Relaxed structures: Pm-3m TmMg(100) on Fm-3m Au(100)

5 cells of TmMg(100) on 8 of Au(100), with [02-1] along [001]; the film is strained by −1.6% and −1.6% in the plane and +2.1% along its normal. The learned potential PET-MAD placed the film on the substrate, for up to three pairs of terminations. DFT then relaxed up to 6 Å on each side of the interface, with the rest of the substrate held and the rest of the film rigid, and the same atoms of each slab alone.

The interface (48 Au, 20 Mg and 20 Tm atoms), relaxed in r2SCAN+rVV10:
88
Lattice="5.8147 5.8147 0 -5.8147 5.8147 0 0 0 40.32" pbc="T T F"
Au -1.451 4.355 7.217
Au 1.456 4.355 7.217
Au -4.358 7.262 7.217
Au -1.451 7.262 7.217
Au 1.456 7.262 7.217
Au 4.364 7.262 7.217
Au -1.451 10.17 7.217
Au 1.456 10.17 7.217
Au 0.001 2.9 9.254
Au -2.906 5.807 9.254
Au 0.001 5.807 9.254
Au 2.908 5.807 9.254
Au -2.906 8.715 9.254
Au 0.001 8.715 9.254
Au 2.908 8.715 9.254
Au 0.001 11.622 9.254
Au -1.447 1.457 11.321
Au -4.354 4.364 11.321
Au -1.447 4.364 11.321
Au 1.46 4.364 11.321
Au -4.354 7.271 11.321
Au -1.447 7.271 11.321
Au 1.46 7.271 11.321
Au -1.447 10.179 11.321
Au 0.039 2.859 13.247
Au -2.919 5.871 13.325
Au -0.053 8.774 13.273
Au 0.131 5.909 13.431
Au 2.858 8.62 13.403
Au -2.862 8.729 13.406
Au 0.024 11.566 13.394
Au 2.941 5.767 13.596
Au -1.43 4.384 15.114
Au -1.038 1.446 15.36
Au 1.391 3.836 15.425
Au 1.051 7.801 15.492
Au -4.245 4.83 15.612
Au -2.011 7.203 15.677
Au -1.098 9.831 15.745
Au 2.833 5.795 16.616
Au 1.26 1.488 16.84
Au 0.009 5.78 16.946
Au -2.675 2.928 17.038
Au -2.447 8.728 18.194
Au -3.636 5.144 18.499
Au 4.638 6.709 18.54
Au -0.242 3.7 18.613
Au 1.025 7.679 18.657
Mg -0.271 10.02 18.986
Mg 2.154 5.188 19.156
Mg -1.34 6.384 19.212
Mg 1.243 1.688 19.484
Mg -2.561 2.937 19.675
Tm 4.537 6.389 21.426
Tm -2.381 8.772 21.364
Tm -0.099 4.084 21.458
Tm -3.666 5.229 21.477
Tm 0.953 7.563 21.499
Mg 1.066 1.765 23.264
Mg -2.457 2.909 23.264
Mg 2.214 5.236 23.307
Mg -1.334 6.405 23.302
Mg -0.151 9.903 23.326
Tm -0.132 4.081 25.139
Tm -3.62 5.244 25.139
Tm 4.52 6.407 25.139
Tm 1.031 7.57 25.139
Tm -2.457 8.733 25.139
Mg 1.031 1.755 27.046
Mg -2.457 2.918 27.046
Mg 2.194 5.244 27.046
Mg -1.295 6.407 27.046
Mg -0.132 9.896 27.046
Tm -0.136 4.082 29.023
Tm -3.625 5.245 29.023
Tm 4.516 6.407 29.023
Tm 1.027 7.57 29.023
Tm -2.462 8.733 29.023
Mg 1.032 1.757 30.997
Mg -2.457 2.92 30.997
Mg 2.195 5.246 30.997
Mg -1.294 6.409 30.997
Mg -0.131 9.898 30.997
Tm -0.131 4.082 32.922
Tm -3.62 5.245 32.922
Tm 4.521 6.407 32.922
Tm 1.032 7.57 32.922
Tm -2.457 8.733 32.922

The strained slab of Pm-3m TmMg(100) alone (20 Mg and 20 Tm atoms), relaxed in r2SCAN+rVV10:
40
Lattice="5.8147 5.8147 0 -5.8147 5.8147 0 0 0 26.88" pbc="T T F"
Mg 0.908 1.92 6.678
Mg -2.58 3.083 6.678
Mg 2.071 5.408 6.678
Mg -1.418 6.572 6.678
Mg -0.255 10.06 6.678
Tm -0.255 4.246 8.719
Tm -3.744 5.409 8.719
Tm 4.397 6.572 8.719
Tm 0.908 7.735 8.719
Tm -2.581 8.898 8.719
Mg 0.908 1.92 10.649
Mg -2.581 3.083 10.649
Mg 2.071 5.409 10.649
Mg -1.418 6.572 10.649
Mg -0.255 10.061 10.649
Tm -0.255 4.246 12.543
Tm -3.744 5.409 12.543
Tm 4.397 6.572 12.543
Tm 0.908 7.735 12.543
Tm -2.581 8.898 12.543
Mg 0.908 1.92 14.45
Mg -2.581 3.083 14.45
Mg 2.071 5.409 14.45
Mg -1.418 6.572 14.45
Mg -0.255 10.061 14.45
Tm -0.259 4.247 16.426
Tm -3.748 5.41 16.426
Tm 4.393 6.573 16.426
Tm 0.904 7.736 16.426
Tm -2.585 8.899 16.426
Mg 0.909 1.923 18.401
Mg -2.58 3.086 18.401
Mg 2.072 5.412 18.401
Mg -1.417 6.574 18.401
Mg -0.254 10.063 18.401
Tm -0.255 4.247 20.326
Tm -3.744 5.41 20.326
Tm 4.397 6.573 20.326
Tm 0.908 7.736 20.326
Tm -2.581 8.899 20.326
